Relaxed surfaces of Tb5SiSe4 (I4/m)

Miller indices refer to the conventional cell with roughly a = 9.2 Å, c = 5.8 Å. A slab's termination, or an adsorbate's site, needn't be the most stable one. Unless it was free, the lattice is the bulk crystal's, which may come from another functional.

A (310) slab (16 Se, 4 Si and 20 Tb atoms), relaxed in r2SCAN:
40
Lattice="5.7819 0 0 2.8909 14.5076 0 0 0 24.3017" pbc="T T F"
Se 2.891 14.502 7.626
Se 2.892 2.889 7.686
Si 5.782 5.799 7.708
Se 2.89 8.76 7.715
Se 5.781 11.59 7.66
Tb 2.892 5.817 7.94
Tb 2.891 0.007 8.034
Tb 5.783 3.001 7.995
Tb 5.781 8.594 7.976
Tb 2.89 11.628 8.045
Tb 5.782 5.815 10.614
Si 2.89 0.004 10.728
Tb 5.781 0.003 10.685
Tb 2.891 2.792 10.698
Se 2.891 5.764 10.727
Se 5.783 8.739 10.73
Tb 5.783 11.711 10.695
Se 5.782 2.929 10.783
Tb 2.892 8.688 10.78
Se 2.891 11.579 10.763
Tb 2.89 0.017 13.522
Se 5.782 5.775 13.519
Se 5.782 11.634 13.539
Se 2.891 2.94 13.574
Tb 2.891 5.912 13.604
Si 2.892 8.701 13.574
Tb 5.782 8.702 13.617
Tb 2.89 11.501 13.607
Se 2.89 14.473 13.572
Tb 5.782 2.89 13.688
Tb 5.783 0.111 16.326
Tb 5.781 5.704 16.307
Tb 2.891 8.698 16.268
Tb 5.783 11.585 16.257
Tb 2.89 2.887 16.361
Si 5.782 2.905 16.594
Se 2.89 5.816 16.616
Se 2.892 11.622 16.642
Se 5.783 14.452 16.587
Se 5.781 8.71 16.675

A (001) slab (16 Se, 4 Si and 20 Tb atoms), relaxed in r2SCAN:
40
Lattice="9.1754 0 0 0 9.1754 0 0 0 24.0528" pbc="T T F"
Se 6.418 0.896 7.562
Se 0.896 2.757 7.562
Si 4.588 4.588 7.582
Se 8.279 6.418 7.562
Se 2.757 8.279 7.562
Tb 0 0 7.929
Tb 3.701 1.934 7.86
Tb 7.242 3.701 7.86
Tb 1.934 5.474 7.86
Tb 5.474 7.242 7.86
Si 0 0 10.636
Tb 6.518 0.896 10.583
Se 3.703 1.816 10.608
Tb 0.896 2.658 10.583
Se 7.359 3.703 10.608
Tb 4.588 4.588 10.589
Se 1.816 5.472 10.608
Tb 8.279 6.518 10.583
Se 5.472 7.359 10.608
Tb 2.658 8.279 10.583
Se 6.404 0.884 13.444
Se 0.884 2.772 13.444
Si 4.588 4.588 13.417
Se 8.291 6.404 13.444
Se 2.772 8.291 13.444
Tb 0 0 13.464
Tb 3.692 1.93 13.47
Tb 7.245 3.692 13.47
Tb 1.93 5.484 13.47
Tb 5.484 7.245 13.47
Tb 4.588 4.588 16.123
Tb 6.521 0.886 16.193
Tb 0.886 2.654 16.193
Tb 8.289 6.521 16.193
Tb 2.654 8.289 16.193
Si 0 0 16.471
Se 3.691 1.83 16.491
Se 7.345 3.691 16.491
Se 1.83 5.484 16.491
Se 5.484 7.345 16.491

A (110) slab (8 Se, 2 Si and 10 Tb atoms), relaxed in r2SCAN:
20
Lattice="5.7819 0 0 2.8909 6.488 0 0 0 27.0582" pbc="T T F"
Se 5.782 1.431 7.58
Tb 2.891 1.411 7.948
Se 2.891 3.951 8.924
Tb 5.782 3.864 9.188
Tb 5.782 0.026 10.225
Si 5.782 6.48 10.249
Tb 2.891 2.505 11.536
Se 5.782 2.579 11.677
Tb 5.782 5.27 12.766
Se 2.891 5.166 12.856
Se 2.891 1.321 14.202
Tb 5.782 1.218 14.293
Se 5.782 3.909 15.381
Tb 2.891 3.983 15.522
Si 5.782 0.008 16.809
Tb 5.782 6.462 16.833
Tb 5.782 2.624 17.87
Se 2.891 2.537 18.134
Tb 2.891 5.077 19.111
Se 5.782 5.057 19.478

A (130) slab (16 Se, 4 Si and 20 Tb atoms), relaxed in r2SCAN with the first 16 atoms held:
40
Lattice="5.7819 0 0 2.8909 14.5076 0 0 0 28.1612" pbc="T T F"
Se 5.782 1.726 11.767
Tb 2.891 5.803 12.318
Si 5.782 5.803 12.318
Se 5.782 9.88 12.869
Tb 2.891 9.93 12.985
Tb 2.891 13.84 13.543
Se 5.782 13.956 13.493
Se 2.891 3.453 14.044
Tb 5.782 3.569 13.994
Tb 5.782 7.479 14.552
Se 2.891 7.529 14.668
Si 2.891 11.606 15.219
Tb 5.782 11.606 15.219
Se 5.782 1.175 15.77
Tb 2.891 1.226 15.887
Se 5.782 5.252 16.395
Se 5.781 2.367 7.667
Tb 2.89 2.206 7.975
Si 5.782 14.416 9.358
Tb 5.782 0.05 9.536
Se 2.891 4.111 9.955
Tb 5.782 3.973 10.141
Se 2.89 8.165 10.556
Tb 5.78 8.041 10.814
Se 2.891 12.141 11.096
Tb 5.783 12.351 11.23
Tb 2.891 1.672 11.671
Tb 2.891 5.165 16.478
Tb 2.892 9.276 16.79
Se 5.783 9.294 17.025
Tb 2.891 13.433 17.383
Se 5.782 13.275 17.584
Si 2.891 2.916 18.126
Tb 5.782 2.929 18.219
Tb 5.783 6.882 18.555
Se 2.892 7.158 18.775
Tb 2.891 0.637 19.576
Se 5.782 0.451 19.895
Tb 2.892 4.753 20.132
Se 5.782 4.809 20.55

A (100) slab (12 Se, 3 Si and 15 Tb atoms), relaxed in r2SCAN with the first 10 atoms held:
30
Lattice="5.7819 0 0 0 9.1754 0 0 0 28.2254" pbc="T T F"
Tb 0 7.237 12.289
Se 2.891 7.363 12.278
Si 0 4.588 13.172
Tb 2.891 4.588 13.172
Se 2.891 1.812 14.066
Tb 0 1.938 14.055
Se 0 8.281 14.984
Tb 2.891 8.292 15.11
Tb 0 5.471 15.822
Se 2.891 5.482 15.948
Se 0 2.726 7.619
Tb 2.891 2.533 7.861
Si 2.891 9.112 8.512
Tb 0 0.032 8.732
Se 0 6.415 9.421
Tb 2.891 6.565 9.607
Tb 0 3.737 10.449
Se 2.891 3.695 10.397
Tb 2.891 0.881 11.243
Se 0 0.915 11.386
Se 0 2.73 16.772
Tb 2.891 2.642 16.905
Tb 0 9.148 17.841
Si 2.891 9.15 17.781
Tb 2.891 6.456 18.52
Se 0 6.376 18.741
Tb 0 3.587 19.369
Se 2.891 3.804 19.697
Tb 2.891 1.098 20.252
Se 0 1.024 20.653
